Relaxed structures from a DFT study of the superlattice intrinsic stacking fault on (1 1 1) with displacement vector 1/3[-1 -1 2] in L12 Al3Lu

They can include metastable forms and reference structures, such as a clean host or a free molecule. Learned potentials proposed many of the starting structures, and made any amorphous part.

The faulted cell (54 Al and 18 Lu atoms), relaxed in r2SCAN:
72
Lattice="5.883 0 -0.0008 2.9415 5.0948 -0.0002 -2.9476 -1.6966 42.9593" pbc="T T T"
Lu 0 0 0
Al 2.942 0 0
Al 1.471 2.547 0
Al 4.412 2.547 0
Lu 2.94 1.698 2.4
Al 5.881 1.699 2.402
Al 4.411 4.245 2.402
Al 7.352 4.245 2.402
Al 1.466 0.848 4.805
Al 4.412 0.848 4.805
Al 2.939 3.399 4.806
Lu 5.88 3.397 4.811
Lu -0.002 0 7.22
Al 2.939 0.011 7.194
Al 1.478 2.542 7.194
Al 4.4 2.542 7.194
Lu 2.939 1.698 9.613
Al 5.88 1.83 9.553
Al 4.524 4.179 9.553
Al 7.237 4.179 9.553
Al 2.939 -0.132 11.927
Lu -0.002 -0.001 11.867
Al 1.354 2.613 11.927
Al 4.524 2.613 11.927
Lu 2.939 1.698 14.259
Al 5.88 1.687 14.286
Al 4.4 4.251 14.286
Al 7.361 4.251 14.286
Al 1.47 0.851 16.674
Al 4.407 0.851 16.674
Al 2.938 3.395 16.674
Lu 5.88 3.397 16.668
Lu -0.004 0.001 19.079
Al 2.937 0 19.077
Al 1.466 2.549 19.077
Al 4.408 2.549 19.077
Al 1.465 -0.847 21.479
Al 4.406 -0.847 21.479
Lu 2.935 1.7 21.479
Al 5.877 1.7 21.479
Al 1.462 0.851 23.882
Al 4.405 0.851 23.882
Al 2.933 3.399 23.882
Lu 5.875 3.398 23.88
Lu -0.009 0.003 26.29
Al 2.932 0.005 26.285
Al 1.463 2.549 26.285
Al 4.401 2.549 26.285
Al -1.49 -0.851 28.673
Al 1.471 -0.851 28.673
Al -0.009 1.713 28.673
Lu 2.932 1.702 28.7
Al 1.347 0.787 31.032
Al 4.517 0.787 31.032
Al 2.932 3.532 31.032
Lu 5.873 3.401 31.092
Lu 2.932 1.702 33.346
Al -1.366 -0.78 33.406
Al 1.347 -0.78 33.406
Al -0.01 1.57 33.406
Lu 5.873 3.4 35.739
Al 1.471 0.858 35.765
Al 4.393 0.858 35.765
Al 2.932 3.389 35.765
Lu -0.01 0.003 38.148
Al 2.932 0.001 38.153
Al 1.459 2.552 38.154
Al 4.405 2.552 38.154
Al -1.481 -0.845 40.557
Al 1.459 -0.845 40.557
Al -0.011 1.701 40.557
Lu 2.931 1.702 40.559
